Relaxed structures: Pnma Co2Si(101) on R-3m Bi2Te3(0001)

2 cells of Co2Si(101) on 4 of Bi2Te3(0001), with [010] along [10-10]; the film is strained by +4.0% and +3.7% in the plane and −3.0% along its normal. The learned potential PET-MAD placed the film on the substrate, for up to three pairs of terminations. DFT then relaxed up to 6 Å on each side of the interface, with the rest of the substrate held and the rest of the film rigid, and the same atoms of each slab alone.

The strained slab of Pnma Co2Si(101) alone (48 Co and 24 Si atoms), relaxed in r2SCAN+rVV10:
72
Lattice="0 7.6092 0 -8.7864 0 0 0 0 24" pbc="T T F"
Co -2.004 2.647 6.956
Co -2.004 6.452 6.956
Si -6.024 0.745 7.097
Si -6.024 4.55 7.097
Co -0.69 0.745 7.279
Co -7.346 2.647 7.278
Co -0.69 4.55 7.278
Co -7.346 6.452 7.278
Si -3.197 0.745 7.54
Co -4.724 2.647 7.482
Si -3.195 4.55 7.542
Co -4.724 6.452 7.482
Si -0.473 2.648 8.585
Si -0.473 6.452 8.585
Co -7.599 0.745 8.863
Co -7.6 4.55 8.863
Co -2.941 2.647 9.148
Co -2.941 6.452 9.148
Co -4.793 0.745 9.21
Co -4.793 4.549 9.21
Si -6.181 2.647 9.322
Si -6.181 6.452 9.322
Co -1.216 0.745 9.703
Co -1.216 4.55 9.702
Co -8.17 2.648 10.535
Co -8.17 6.452 10.535
Si -3.204 0.745 10.836
Si -3.204 4.55 10.836
Co -6.468 0.745 11.01
Co -4.584 2.646 11.007
Co -6.468 4.549 11.01
Co -4.584 6.451 11.007
Co -1.875 2.649 11.315
Co -1.876 6.454 11.315
Si -0.046 0.746 11.632
Si -0.046 4.55 11.632
Si -6.513 2.647 12.347
Si -6.513 6.451 12.347
Co -4.649 0.742 12.69
Co -4.649 4.546 12.69
Co -1.949 0.749 13.004
Co -0.056 2.648 12.966
Co -1.949 4.554 13.004
Co -0.056 6.453 12.966
Si -3.322 2.648 13.16
Si -3.322 6.452 13.16
Co -7.119 0.744 13.462
Co -7.119 4.549 13.462
Co -5.327 2.647 14.292
Co -5.327 6.451 14.292
Si -0.336 0.747 14.661
Si -0.336 4.551 14.661
Co -1.72 2.65 14.807
Co -1.72 6.454 14.807
Co -3.603 0.741 14.85
Co -3.603 4.546 14.85
Co -7.728 2.648 15.096
Co -7.728 6.453 15.096
Si -6.042 0.745 15.422
Si -6.042 4.549 15.422
Si -3.368 2.646 16.41
Si -3.368 6.451 16.41
Co -1.813 0.745 16.531
Co -1.813 4.55 16.531
Co -7.953 0.745 16.721
Co -5.881 2.647 16.703
Co -7.953 4.55 16.721
Co -5.881 6.452 16.703
Si -0.459 2.648 16.842
Si -0.459 6.452 16.842
Co -4.475 0.743 17.033
Co -4.475 4.548 17.033

The interface (24 Bi, 48 Co, 24 Si and 36 Te atoms), relaxed in r2SCAN+rVV10:
132
Lattice="0 7.6092 0 -8.7864 0 0 0 0 56" pbc="T T F"
Te -8.779 0.005 7.588
Te -4.386 0.005 7.588
Te -6.583 3.81 7.588
Te -2.189 3.81 7.588
Bi -6.583 1.273 9.295
Bi -2.19 1.273 9.295
Bi -8.78 5.078 9.295
Bi -4.386 5.078 9.295
Te -8.783 2.54 11.359
Te -4.39 2.54 11.359
Te -6.586 6.345 11.359
Te -2.193 6.345 11.359
Bi -4.393 0 13.396
Bi 0 0 13.396
Bi -6.59 3.805 13.396
Bi -2.197 3.805 13.396
Te -6.59 1.268 15.115
Te -2.197 1.268 15.115
Te -4.393 5.073 15.115
Te 0 5.073 15.115
Te -4.393 2.536 18.127
Te 0 2.536 18.127
Te -6.59 6.341 18.127
Te -2.197 6.341 18.127
Bi -4.393 0 19.846
Bi 0 0 19.846
Bi -6.59 3.805 19.846
Bi -2.197 3.805 19.846
Te -6.59 1.268 21.885
Te -2.197 1.268 21.885
Te -4.393 5.073 21.885
Te 0 5.073 21.885
Bi -4.393 2.536 23.923
Bi 0 2.536 23.923
Bi -6.59 6.341 23.923
Bi -2.197 6.341 23.923
Te -4.393 0 25.642
Te 0 0 25.642
Te -6.59 3.805 25.642
Te -2.197 3.805 25.642
Te -6.59 1.268 28.654
Te -2.197 1.268 28.654
Te -4.393 5.073 28.654
Te 0 5.073 28.654
Bi -4.393 2.536 30.373
Bi 0 2.536 30.373
Bi -6.59 6.341 30.373
Bi -2.197 6.341 30.373
Te -4.398 0.01 32.39
Te -0.024 0.005 32.403
Te -6.549 3.732 32.403
Te -2.215 3.898 32.478
Bi -6.617 1.173 33.984
Bi -8.689 5.072 34.53
Bi -4.182 4.973 34.616
Bi -3.303 2.067 35.553
Te -2.04 6.63 35.786
Te -0.472 2.522 36.133
Te -6.646 6.462 36.591
Te -6.234 2.694 37.028
Si -3.794 0.729 38.016
Si -3.65 4.606 37.966
Co -2.123 2.724 38.075
Co -2.093 6.436 38.209
Co -5.92 4.729 38.332
Co -6.076 0.654 38.405
Co -8.251 2.63 38.457
Co -8.153 6.471 38.549
Si -0.694 4.597 38.733
Si -0.693 0.708 38.76
Co -4.435 2.683 39.051
Co -4.358 6.474 39.175
Co -2.665 0.777 39.904
Co -2.663 4.545 39.941
Si -6.519 2.664 40.102
Si -6.486 6.459 40.1
Co -0.963 2.661 40.338
Co -7.81 4.55 40.32
Co -7.815 0.767 40.351
Co -0.942 6.466 40.385
Co -5.156 0.782 40.64
Co -5.165 4.558 40.633
Si -3.315 2.658 41.025
Si -3.238 6.472 41.066
Si -0.953 0.768 41.686
Si -0.933 4.557 41.68
Co -7.936 2.668 42.013
Co -7.906 6.462 42.008
Co -3.338 0.77 42.335
Co -5.229 2.667 42.338
Co -3.344 4.556 42.338
Co -5.219 6.476 42.31
Si -6.585 0.764 42.508
Si -6.583 4.567 42.502
Co -1.603 2.666 42.834
Co -1.598 6.465 42.839
Co -8.631 0.764 43.657
Co -8.631 4.569 43.657
Si -3.609 2.665 43.989
Si -3.609 6.469 43.989
Co -4.97 0.762 44.178
Co -6.868 2.663 44.181
Co -4.97 4.567 44.178
Co -6.868 6.468 44.181
Co -2.284 0.761 44.484
Co -2.284 4.566 44.484
Si -0.407 2.665 44.787
Si -0.407 6.47 44.787
Si -6.895 0.761 45.473
Si -6.895 4.566 45.473
Co -5.038 2.665 45.854
Co -5.038 6.469 45.854
Co -0.456 0.762 46.119
Co -2.304 2.663 46.139
Co -0.456 4.567 46.119
Co -2.304 6.467 46.139
Si -3.693 0.761 46.389
Si -3.693 4.566 46.389
Co -7.551 2.664 46.609
Co -7.551 6.469 46.609
Co -5.755 0.762 47.418
Co -5.755 4.567 47.418
Co -2.027 0.764 47.906
Co -3.976 2.661 47.911
Si -0.744 2.665 47.867
Co -2.027 4.569 47.906
Co -3.976 6.466 47.911
Si -0.744 6.47 47.867
Co -8.086 0.759 48.175
Co -8.086 4.564 48.175
Si -6.254 2.665 48.433
Si -6.254 6.47 48.433

The strained slab of Pnma Co2Si(101) alone (48 Co and 24 Si atoms), relaxed in r2SCAN+rVV10:
72
Lattice="0 7.6092 0 -8.7864 0 0 0 0 24" pbc="T T F"
Si -3.918 0.766 6.818
Si -3.921 4.571 6.819
Co -2.053 2.666 7.069
Co -2.053 6.472 7.069
Co -6.227 0.767 7.327
Si -0.6 0.765 7.333
Co -6.229 4.571 7.326
Si -0.6 4.569 7.334
Co -8.108 2.667 7.366
Co -8.108 6.471 7.366
Co -4.402 2.668 7.813
Co -4.402 6.473 7.813
Co -2.601 0.765 8.652
Co -2.602 4.569 8.651
Si -6.456 2.668 8.868
Si -6.456 6.472 8.868
Co -7.841 0.765 9.128
Co -0.929 2.667 9.134
Co -7.841 4.57 9.129
Co -0.929 6.472 9.134
Co -5.113 0.765 9.392
Co -5.113 4.57 9.392
Si -3.282 2.667 9.76
Si -3.282 6.472 9.76
Si -0.968 0.765 10.458
Si -0.968 4.569 10.458
Co -7.91 2.667 10.763
Co -7.91 6.472 10.763
Co -3.306 0.765 11.071
Co -5.199 2.667 11.08
Co -3.306 4.569 11.07
Co -5.199 6.472 11.08
Si -6.558 0.765 11.261
Si -6.558 4.569 11.261
Co -1.581 2.667 11.602
Co -1.581 6.472 11.602
Co -8.605 0.767 12.406
Co -8.605 4.572 12.406
Si -3.583 2.667 12.738
Si -3.583 6.472 12.738
Co -4.944 0.765 12.927
Co -6.842 2.666 12.93
Co -4.944 4.57 12.927
Co -6.842 6.47 12.93
Co -2.258 0.764 13.233
Co -2.258 4.568 13.233
Si -0.381 2.668 13.536
Si -0.381 6.473 13.536
Si -6.87 0.764 14.222
Si -6.87 4.568 14.222
Co -5.012 2.667 14.603
Co -5.012 6.472 14.603
Co -0.43 0.765 14.868
Co -2.279 2.665 14.888
Co -0.43 4.569 14.868
Co -2.279 6.47 14.888
Si -3.667 0.764 15.138
Si -3.667 4.569 15.138
Co -7.525 2.667 15.357
Co -7.525 6.471 15.357
Co -5.729 0.765 16.167
Co -5.729 4.57 16.167
Si -0.718 2.668 16.616
Si -0.718 6.472 16.616
Co -2.002 0.766 16.654
Co -3.95 2.664 16.66
Co -2.002 4.571 16.654
Co -3.95 6.469 16.66
Co -8.06 0.762 16.924
Co -8.06 4.566 16.924
Si -6.228 2.668 17.181
Si -6.228 6.472 17.181

The interface (24 Bi, 48 Co, 24 Si and 36 Te atoms), relaxed in r2SCAN+rVV10:
132
Lattice="0 7.6092 0 -8.7864 0 0 0 0 56" pbc="T T F"
Te -8.779 0.005 7.346
Te -4.386 0.005 7.346
Te -6.583 3.81 7.346
Te -2.189 3.81 7.346
Bi -6.583 1.273 9.053
Bi -2.19 1.273 9.053
Bi -8.78 5.078 9.053
Bi -4.386 5.078 9.053
Te -8.783 2.54 11.117
Te -4.39 2.54 11.117
Te -6.586 6.345 11.117
Te -2.193 6.345 11.117
Bi -4.393 0 13.153
Bi 0 0 13.153
Bi -6.59 3.805 13.153
Bi -2.197 3.805 13.153
Te -6.59 1.268 14.872
Te -2.197 1.268 14.872
Te -4.393 5.073 14.872
Te 0 5.073 14.872
Te -4.393 2.536 17.885
Te 0 2.536 17.885
Te -6.59 6.341 17.885
Te -2.197 6.341 17.885
Bi -4.393 0 19.604
Bi 0 0 19.604
Bi -6.59 3.805 19.604
Bi -2.197 3.805 19.604
Te -6.59 1.268 21.642
Te -2.197 1.268 21.642
Te -4.393 5.073 21.642
Te 0 5.073 21.642
Bi -4.393 2.536 23.68
Bi 0 2.536 23.68
Bi -6.59 6.341 23.68
Bi -2.197 6.341 23.68
Te -4.393 0 25.399
Te 0 0 25.399
Te -6.59 3.805 25.399
Te -2.197 3.805 25.399
Te -6.59 1.268 28.412
Te -2.197 1.268 28.412
Te -4.393 5.073 28.412
Te 0 5.073 28.412
Bi -4.393 2.536 30.131
Bi 0 2.536 30.131
Bi -6.59 6.341 30.131
Bi -2.197 6.341 30.131
Te -4.474 0.03 32.16
Te -0.038 0.027 32.194
Te -2.113 3.81 32.17
Te -6.55 3.761 32.258
Bi -4.291 5.073 34.032
Bi -2.275 1.353 34.134
Bi -8.459 5.158 34.337
Bi -6.706 1.071 34.415
Te -0.136 2.547 35.898
Te -4.65 2.651 35.949
Te -2.04 6.364 35.909
Te -6.039 6.09 36.381
Co -5.701 0.36 38.012
Co -5.613 4.221 38.018
Co -3.591 6.14 37.986
Si -2.335 0.507 38.13
Si -2.338 4.188 38.122
Co -3.69 2.325 38.159
Co -0.934 2.351 38.251
Co -1.014 6.164 38.291
Si -7.951 0.397 38.64
Si -7.885 4.202 38.657
Si -5.644 2.303 39.358
Si -5.518 6.122 39.366
Co -3.876 0.396 39.755
Co -3.851 4.288 39.764
Co -1.02 0.453 40.042
Co -7.954 2.305 39.968
Co -1.012 4.242 40.02
Co -7.955 6.112 39.951
Si -2.437 6.148 40.149
Si -2.405 2.345 40.167
Co -6.283 0.402 40.48
Co -6.266 4.226 40.471
Co -4.427 2.334 41.315
Co -4.432 6.138 41.376
Si -8.232 0.422 41.692
Si -8.229 4.234 41.684
Co -0.825 2.332 41.834
Co -0.835 6.134 41.816
Co -2.726 0.435 41.857
Co -2.715 4.235 41.861
Co -6.888 2.331 42.125
Co -6.895 6.133 42.128
Si -5.079 0.44 42.448
Si -5.073 4.226 42.451
Si -2.75 2.334 43.173
Si -2.75 6.138 43.173
Co -0.91 0.421 43.507
Co -0.91 4.226 43.507
Co -6.969 0.434 43.81
Co -5.069 2.334 43.8
Co -6.969 4.239 43.81
Co -5.069 6.139 43.8
Si -8.358 2.331 43.971
Si -8.358 6.135 43.971
Co -3.329 0.431 44.345
Co -3.329 4.236 44.345
Co -1.601 2.331 45.132
Co -1.601 6.135 45.132
Si -5.375 0.431 45.483
Si -5.375 4.236 45.483
Co -8.607 0.429 45.626
Co -6.742 2.333 45.628
Co -8.607 4.233 45.626
Co -6.742 6.138 45.628
Co -4.016 2.334 45.963
Co -4.016 6.139 45.963
Si -2.185 0.428 46.353
Si -2.185 4.233 46.353
Si -8.753 2.333 46.869
Si -8.753 6.138 46.869
Co -6.852 0.432 47.357
Co -6.852 4.236 47.357
Co -4.185 0.432 47.518
Co -4.185 4.237 47.518
Co -2.209 2.33 47.598
Co -2.209 6.135 47.598
Si -5.514 2.335 47.741
Si -5.514 6.14 47.741
Co -0.464 0.432 47.995
Co -0.464 4.236 47.995
Co -7.585 2.334 48.666
Co -7.585 6.139 48.666

The strained slab of Pnma Co2Si(101) alone (48 Co and 24 Si atoms), relaxed in r2SCAN+rVV10:
72
Lattice="0 7.6092 0 -8.7864 0 0 0 0 24" pbc="T T F"
Si -2.303 0.421 6.63
Si -2.375 4.226 6.601
Co -3.608 2.335 6.771
Co -5.661 4.226 6.813
Co -3.607 6.117 6.771
Si -8.439 0.422 6.995
Co -6.208 0.423 7.037
Co -1.02 2.34 7.003
Co -1.018 6.11 7.003
Si -7.962 4.228 7.354
Si -5.511 2.3 8.044
Si -5.51 6.154 8.043
Co -3.864 0.422 8.375
Co -3.823 4.226 8.418
Co -7.847 2.189 8.493
Co -7.846 6.266 8.493
Co -1.075 0.42 8.728
Co -1.063 4.224 8.675
Si -2.444 2.326 8.823
Si -2.443 6.125 8.823
Co -6.249 4.228 9.175
Co -6.176 0.422 9.384
Co -4.424 2.325 10.029
Co -4.424 6.129 10.028
Si -8.241 0.421 10.319
Si -8.249 4.225 10.285
Co -2.708 0.423 10.513
Co -0.798 2.317 10.467
Co -2.705 4.228 10.533
Co -0.797 6.128 10.467
Co -6.903 2.351 10.783
Co -6.903 6.104 10.783
Si -5.048 4.228 11.127
Si -4.949 0.423 11.216
Si -2.735 2.326 11.834
Si -2.735 6.13 11.834
Co -0.894 0.413 12.168
Co -0.894 4.218 12.168
Co -6.953 0.426 12.471
Co -5.053 2.326 12.461
Co -6.953 4.23 12.471
Co -5.053 6.131 12.461
Si -8.342 2.322 12.632
Si -8.342 6.127 12.632
Co -3.313 0.423 13.006
Co -3.313 4.228 13.006
Co -1.585 2.322 13.793
Co -1.585 6.127 13.793
Si -5.359 0.423 14.144
Si -5.359 4.228 14.144
Co -8.591 0.42 14.287
Co -6.727 2.325 14.289
Co -8.591 4.225 14.287
Co -6.727 6.129 14.289
Co -4 2.326 14.624
Co -4 6.131 14.624
Si -2.169 0.42 15.014
Si -2.169 4.225 15.014
Si -8.737 2.325 15.53
Si -8.737 6.129 15.53
Co -6.837 0.423 16.018
Co -6.837 4.228 16.018
Co -4.169 0.424 16.179
Co -4.169 4.228 16.179
Co -2.193 2.322 16.259
Co -2.193 6.126 16.259
Si -5.498 2.327 16.403
Si -5.498 6.131 16.403
Co -0.448 0.423 16.657
Co -0.448 4.228 16.657
Co -7.569 2.326 17.327
Co -7.569 6.131 17.327
